Relaxed structures from a DFT study of the etch step PF3(g) → F (on 1 Ge) + PF2 (on 1 Ge) (PF3 breaking its P-F bond) on bare Ge(100), with buckled dimers (p(2×2))

They can include metastable forms, forms that only their symmetry keeps from distorting, and reference structures, such as a clean host or a free molecule. Many lattices were held, and may come from another functional. Learned potentials proposed many of the starting structures, and made any amorphous part.

A slab (3 F, 56 Ge, 16 H and 1 P atoms), relaxed in r2SCAN+rVV10 with the first 32 atoms held:
76
Lattice="11.3135 0 0 0 11.3135 0 0 0 25" pbc="T T F"
H 3.683 0.842 6.007
H 9.322 0.855 6
H 4.815 1.974 6.007
H 10.459 1.992 6
H 0.855 3.665 6
H 6.498 3.683 6.007
H 1.992 4.802 6
H 7.63 4.815 6.007
H 3.665 6.511 6
H 9.34 6.498 6.007
H 4.802 7.649 6
H 10.472 7.63 6.007
H 0.842 9.34 6.007
H 6.511 9.322 6
H 1.974 10.472 6.007
H 7.649 10.459 6
Ge 2.828 0 6.938
Ge 8.485 0 6.938
Ge 0 2.828 6.938
Ge 5.657 2.828 6.938
Ge 2.828 5.657 6.938
Ge 8.485 5.657 6.938
Ge 0 8.485 6.938
Ge 5.657 8.485 6.938
Ge 1.414 1.414 8.352
Ge 7.071 1.414 8.352
Ge 4.243 4.243 8.352
Ge 9.899 4.243 8.352
Ge 1.414 7.071 8.352
Ge 7.071 7.071 8.352
Ge 4.243 9.899 8.352
Ge 9.899 9.899 8.352
Ge 11.305 0.009 9.768
Ge 8.53 2.783 9.765
Ge 2.783 2.874 9.763
Ge 0.008 5.645 9.765
Ge 5.645 5.669 9.765
Ge 2.872 8.441 9.764
Ge 8.439 8.531 9.764
Ge 5.667 11.307 9.765
Ge 4.223 1.441 11.088
Ge 7.092 4.224 11.086
Ge 9.875 7.091 11.087
Ge 1.438 9.877 11.092
Ge 9.92 1.392 11.277
Ge 1.39 4.26 11.273
Ge 4.263 7.053 11.275
Ge 7.049 9.921 11.272
Ge 2.832 0.007 12.479
Ge 5.658 2.837 12.481
Ge 8.478 5.659 12.482
Ge 11.309 8.482 12.481
Ge 0.003 2.823 12.74
Ge 2.819 5.659 12.731
Ge 5.654 8.494 12.736
Ge 8.486 11.309 12.737
Ge 1.569 1.439 14.077
Ge 7.095 1.557 14.069
Ge 4.195 4.093 14.076
Ge 9.756 4.218 14.07
Ge 7.223 7.118 14.081
Ge 1.446 7.225 14.08
Ge 9.866 9.736 14.076
Ge 4.085 9.868 14.081
Ge 4.957 0.695 14.867
Ge 6.322 4.988 14.854
Ge 10.616 6.359 14.864
Ge 0.699 10.607 14.873
Ge 8.027 3.289 15.641
Ge 3.263 2.389 15.705
Ge 8.925 8.048 15.711
Ge 2.397 8.913 15.715
P 9.929 1.163 16.96
F 8.647 0.285 17.211
F 10.984 0.063 17.448
F 9.921 1.974 18.303

A slab (3 F, 56 Ge, 16 H and 1 P atoms), relaxed in r2SCAN+rVV10 with the first 32 atoms held:
76
Lattice="11.3135 0 0 0 11.3135 0 0 0 25" pbc="T T F"
H 3.683 0.842 6.007
H 9.322 0.855 6
H 4.815 1.974 6.007
H 10.459 1.992 6
H 0.855 3.665 6
H 6.498 3.683 6.007
H 1.992 4.802 6
H 7.63 4.815 6.007
H 3.665 6.511 6
H 9.34 6.498 6.007
H 4.802 7.649 6
H 10.472 7.63 6.007
H 0.842 9.34 6.007
H 6.511 9.322 6
H 1.974 10.472 6.007
H 7.649 10.459 6
Ge 2.828 0 6.938
Ge 8.485 0 6.938
Ge 0 2.828 6.938
Ge 5.657 2.828 6.938
Ge 2.828 5.657 6.938
Ge 8.485 5.657 6.938
Ge 0 8.485 6.938
Ge 5.657 8.485 6.938
Ge 1.414 1.414 8.352
Ge 7.071 1.414 8.352
Ge 4.243 4.243 8.352
Ge 9.899 4.243 8.352
Ge 1.414 7.071 8.352
Ge 7.071 7.071 8.352
Ge 4.243 9.899 8.352
Ge 9.899 9.899 8.352
Ge 11.312 0.001 9.778
Ge 8.532 2.781 9.762
Ge 2.793 2.868 9.762
Ge 0.006 5.641 9.763
Ge 5.635 5.679 9.763
Ge 2.866 8.447 9.768
Ge 8.446 8.52 9.762
Ge 5.673 11.306 9.763
Ge 4.212 1.417 11.095
Ge 7.086 4.226 11.069
Ge 9.894 7.099 11.098
Ge 1.442 9.871 11.119
Ge 9.917 1.391 11.275
Ge 1.396 4.257 11.257
Ge 4.252 7.059 11.278
Ge 7.054 9.914 11.258
Ge 2.812 0.03 12.508
Ge 5.658 2.838 12.459
Ge 8.473 5.651 12.462
Ge 11.283 8.499 12.508
Ge 0.047 2.79 12.723
Ge 2.791 5.675 12.728
Ge 5.637 8.518 12.729
Ge 8.518 11.263 12.726
Ge 7.017 1.437 14.008
Ge 4.155 4.075 14.043
Ge 9.87 4.283 14.007
Ge 7.244 7.163 14.049
Ge 1.542 1.385 14.105
Ge 1.459 7.259 14.104
Ge 4.047 9.848 14.103
Ge 9.932 9.771 14.106
Ge 6.194 5.124 14.833
Ge 4.865 0.686 14.891
Ge 10.622 6.436 14.89
Ge 7.945 3.361 15.214
Ge 0.596 10.72 15.245
Ge 3.214 2.417 15.702
Ge 8.906 8.097 15.702
Ge 2.39 8.918 15.77
F 0.016 11.302 16.83
P 8.308 3.049 17.557
F 8.484 4.598 17.907
F 6.768 2.908 17.956

A slab (3 F, 56 Ge, 16 H and 1 P atoms), relaxed in r2SCAN+rVV10 with the first 32 atoms held:
76
Lattice="11.3135 0 0 0 11.3135 0 0 0 25" pbc="T T F"
H 3.683 0.842 6.007
H 9.322 0.855 6
H 4.815 1.974 6.007
H 10.459 1.992 6
H 0.855 3.665 6
H 6.498 3.683 6.007
H 1.992 4.802 6
H 7.63 4.815 6.007
H 3.665 6.511 6
H 9.34 6.498 6.007
H 4.802 7.649 6
H 10.472 7.63 6.007
H 0.842 9.34 6.007
H 6.511 9.322 6
H 1.974 10.472 6.007
H 7.649 10.459 6
Ge 2.828 0 6.938
Ge 8.485 0 6.938
Ge 0 2.828 6.938
Ge 5.657 2.828 6.938
Ge 2.828 5.657 6.938
Ge 8.485 5.657 6.938
Ge 0 8.485 6.938
Ge 5.657 8.485 6.938
Ge 1.414 1.414 8.352
Ge 7.071 1.414 8.352
Ge 4.243 4.243 8.352
Ge 9.899 4.243 8.352
Ge 1.414 7.071 8.352
Ge 7.071 7.071 8.352
Ge 4.243 9.899 8.352
Ge 9.899 9.899 8.352
Ge 11.302 0.01 9.767
Ge 8.525 2.789 9.766
Ge 2.789 2.869 9.766
Ge 0.017 5.645 9.761
Ge 5.647 5.666 9.767
Ge 2.871 8.442 9.766
Ge 8.445 8.525 9.764
Ge 5.67 11.295 9.761
Ge 4.225 1.421 11.083
Ge 7.088 4.222 11.098
Ge 9.888 7.085 11.084
Ge 1.432 9.876 11.092
Ge 9.915 1.396 11.273
Ge 1.396 4.262 11.273
Ge 4.263 7.052 11.275
Ge 7.052 9.915 11.274
Ge 5.64 2.818 12.47
Ge 8.489 5.672 12.47
Ge 11.309 8.484 12.483
Ge 2.826 11.312 12.48
Ge 8.474 0.007 12.736
Ge 11.304 2.839 12.732
Ge 2.822 5.665 12.74
Ge 5.652 8.489 12.742
Ge 4.198 4.053 14.033
Ge 7.261 7.113 14.042
Ge 1.559 1.454 14.071
Ge 7.094 1.581 14.077
Ge 9.734 4.222 14.074
Ge 1.444 7.232 14.087
Ge 9.855 9.749 14.076
Ge 4.085 9.872 14.086
Ge 4.955 0.704 14.858
Ge 10.615 6.358 14.858
Ge 0.683 10.628 14.858
Ge 6.298 5.011 14.958
Ge 3.261 2.39 15.687
Ge 8.055 3.261 15.713
Ge 8.928 8.045 15.694
Ge 2.372 8.945 15.698
P 5.668 5.638 17.133
F 4.564 6.709 17.302
F 6.768 6.241 18.035
F 5.12 4.537 18.068

A slab (3 F, 56 Ge, 16 H and 1 P atoms), relaxed in r2SCAN+rVV10 with the first 32 atoms held:
76
Lattice="11.3135 0 0 0 11.3135 0 0 0 25" pbc="T T F"
H 3.683 0.842 6.007
H 9.322 0.855 6
H 4.815 1.974 6.007
H 10.459 1.992 6
H 0.855 3.665 6
H 6.498 3.683 6.007
H 1.992 4.802 6
H 7.63 4.815 6.007
H 3.665 6.511 6
H 9.34 6.498 6.007
H 4.802 7.649 6
H 10.472 7.63 6.007
H 0.842 9.34 6.007
H 6.511 9.322 6
H 1.974 10.472 6.007
H 7.649 10.459 6
Ge 2.828 0 6.938
Ge 8.485 0 6.938
Ge 0 2.828 6.938
Ge 5.657 2.828 6.938
Ge 2.828 5.657 6.938
Ge 8.485 5.657 6.938
Ge 0 8.485 6.938
Ge 5.657 8.485 6.938
Ge 1.414 1.414 8.352
Ge 7.071 1.414 8.352
Ge 4.243 4.243 8.352
Ge 9.899 4.243 8.352
Ge 1.414 7.071 8.352
Ge 7.071 7.071 8.352
Ge 4.243 9.899 8.352
Ge 9.899 9.899 8.352
Ge 11.302 0.011 9.768
Ge 8.525 2.789 9.765
Ge 2.788 2.87 9.765
Ge 0.016 5.645 9.761
Ge 5.646 5.668 9.766
Ge 2.869 8.445 9.765
Ge 8.445 8.525 9.765
Ge 5.669 11.294 9.757
Ge 4.225 1.42 11.077
Ge 7.093 4.228 11.094
Ge 9.89 7.09 11.084
Ge 1.433 9.878 11.093
Ge 9.916 1.397 11.273
Ge 1.395 4.266 11.273
Ge 4.259 7.053 11.272
Ge 7.05 9.918 11.272
Ge 2.821 0.008 12.479
Ge 5.644 2.818 12.456
Ge 8.489 5.68 12.472
Ge 11.311 8.488 12.487
Ge 8.471 0.012 12.734
Ge 11.299 2.845 12.731
Ge 2.821 5.667 12.739
Ge 5.645 8.494 12.736
Ge 4.207 4.053 14.016
Ge 7.25 7.121 14.041
Ge 1.553 1.46 14.07
Ge 7.093 1.587 14.074
Ge 9.73 4.226 14.076
Ge 1.444 7.231 14.092
Ge 9.852 9.753 14.076
Ge 4.082 9.878 14.081
Ge 4.953 0.708 14.849
Ge 10.609 6.363 14.856
Ge 0.68 10.631 14.857
Ge 6.3 5.014 14.958
Ge 3.263 2.399 15.676
Ge 8.054 3.266 15.718
Ge 8.918 8.049 15.693
Ge 2.372 8.95 15.697
P 5.49 5.585 17.088
F 4.117 6.295 17.151
F 6.327 6.534 17.977
F 5.239 4.43 18.084

A slab (3 F, 56 Ge, 18 H and 1 P atoms), relaxed in r2SCAN+rVV10 with the first 32 atoms held:
78
Lattice="11.3135 0 0 0 11.3135 0 0 0 25" pbc="T T F"
H 3.683 0.842 6.007
H 9.322 0.855 6
H 4.815 1.974 6.007
H 10.459 1.992 6
H 0.855 3.665 6
H 6.498 3.683 6.007
H 1.992 4.802 6
H 7.63 4.815 6.007
H 3.665 6.511 6
H 9.34 6.498 6.007
H 4.802 7.648 6
H 10.472 7.63 6.007
H 0.842 9.34 6.007
H 6.511 9.322 6
H 1.974 10.472 6.007
H 7.648 10.459 6
Ge 2.828 0 6.938
Ge 8.485 0 6.938
Ge 0 2.828 6.938
Ge 5.657 2.828 6.938
Ge 2.828 5.657 6.938
Ge 8.485 5.657 6.938
Ge 0 8.485 6.938
Ge 5.657 8.485 6.938
Ge 1.414 1.414 8.352
Ge 7.071 1.414 8.352
Ge 4.243 4.243 8.352
Ge 9.899 4.243 8.352
Ge 1.414 7.071 8.352
Ge 7.071 7.071 8.352
Ge 4.243 9.899 8.352
Ge 9.899 9.899 8.352
Ge 11.302 0.011 9.77
Ge 8.518 2.795 9.767
Ge 2.796 2.86 9.761
Ge 0.017 5.641 9.757
Ge 5.644 5.67 9.771
Ge 2.864 8.45 9.767
Ge 8.454 8.517 9.761
Ge 5.671 11.297 9.758
Ge 4.232 1.419 11.087
Ge 7.085 4.227 11.107
Ge 9.894 7.079 11.086
Ge 1.429 9.883 11.105
Ge 9.908 1.404 11.271
Ge 1.402 4.256 11.256
Ge 4.252 7.061 11.277
Ge 7.055 9.91 11.255
Ge 2.801 0.042 12.477
Ge 5.605 2.858 12.473
Ge 8.456 5.706 12.471
Ge 11.269 8.51 12.475
Ge 0.019 2.823 12.723
Ge 2.834 5.633 12.731
Ge 5.681 8.477 12.731
Ge 8.488 11.292 12.723
Ge 7.019 1.504 14.019
Ge 9.806 4.292 14.017
Ge 1.362 7.155 14.028
Ge 4.156 9.946 14.029
Ge 1.566 1.443 14.082
Ge 4.241 4.104 14.088
Ge 7.212 7.071 14.086
Ge 9.87 9.745 14.08
Ge 4.878 0.782 14.931
Ge 10.527 6.431 14.935
Ge 6.106 5.208 15.239
Ge 0.473 10.838 15.169
Ge 7.877 3.433 15.269
Ge 2.247 9.062 15.288
Ge 3.194 2.478 15.72
Ge 8.835 8.121 15.716
H 5.79 5.524 16.714
H 2.634 8.675 16.731
F 0.075 11.236 16.853
P 8.558 2.81 17.47
F 8.828 4.295 17.995
F 7.093 2.62 18.076

A slab (3 F, 56 Ge, 16 H and 1 P atoms), relaxed in r2SCAN+rVV10 with the first 32 atoms held:
76
Lattice="11.3135 0 0 0 11.3135 0 0 0 25" pbc="T T F"
H 3.683 0.842 6.007
H 9.322 0.855 6
H 4.815 1.974 6.007
H 10.459 1.992 6
H 0.855 3.665 6
H 6.498 3.683 6.007
H 1.992 4.802 6
H 7.63 4.815 6.007
H 3.665 6.511 6
H 9.34 6.498 6.007
H 4.802 7.648 6
H 10.472 7.63 6.007
H 0.842 9.34 6.007
H 6.511 9.322 6
H 1.974 10.472 6.007
H 7.648 10.459 6
Ge 2.828 0 6.938
Ge 8.485 0 6.938
Ge 0 2.828 6.938
Ge 5.657 2.828 6.938
Ge 2.828 5.657 6.938
Ge 8.485 5.657 6.938
Ge 0 8.485 6.938
Ge 5.657 8.485 6.938
Ge 1.414 1.414 8.352
Ge 7.071 1.414 8.352
Ge 4.243 4.243 8.352
Ge 9.899 4.243 8.352
Ge 1.414 7.071 8.352
Ge 7.071 7.071 8.352
Ge 4.243 9.899 8.352
Ge 9.899 9.899 8.352
Ge 11.297 0.016 9.766
Ge 8.517 2.796 9.766
Ge 2.796 2.859 9.763
Ge 0.016 5.643 9.757
Ge 5.642 5.671 9.771
Ge 2.864 8.449 9.768
Ge 8.454 8.518 9.763
Ge 5.67 11.299 9.759
Ge 4.236 1.422 11.097
Ge 7.083 4.23 11.106
Ge 9.892 7.076 11.092
Ge 1.425 9.885 11.098
Ge 9.907 1.406 11.27
Ge 1.402 4.259 11.254
Ge 4.252 7.062 11.28
Ge 7.054 9.911 11.254
Ge 2.783 0.045 12.477
Ge 5.621 2.86 12.487
Ge 8.453 5.695 12.481
Ge 11.266 8.527 12.477
Ge 0.016 2.831 12.717
Ge 2.835 5.635 12.734
Ge 5.678 8.479 12.733
Ge 8.482 11.296 12.718
Ge 7.029 1.499 14.034
Ge 9.811 4.287 14.025
Ge 1.373 7.16 14.032
Ge 4.15 9.938 14.03
Ge 1.558 1.457 14.078
Ge 4.233 4.108 14.095
Ge 7.207 7.082 14.093
Ge 9.855 9.752 14.077
Ge 4.879 0.777 14.917
Ge 10.533 6.432 14.92
Ge 0.45 10.861 15.158
Ge 7.876 3.438 15.276
Ge 6.095 5.22 15.267
Ge 2.241 9.068 15.312
Ge 3.191 2.469 15.716
Ge 8.84 8.124 15.714
F 0.029 11.282 16.83
P 8.594 2.831 17.47
F 8.866 4.323 17.976
F 7.141 2.642 18.104
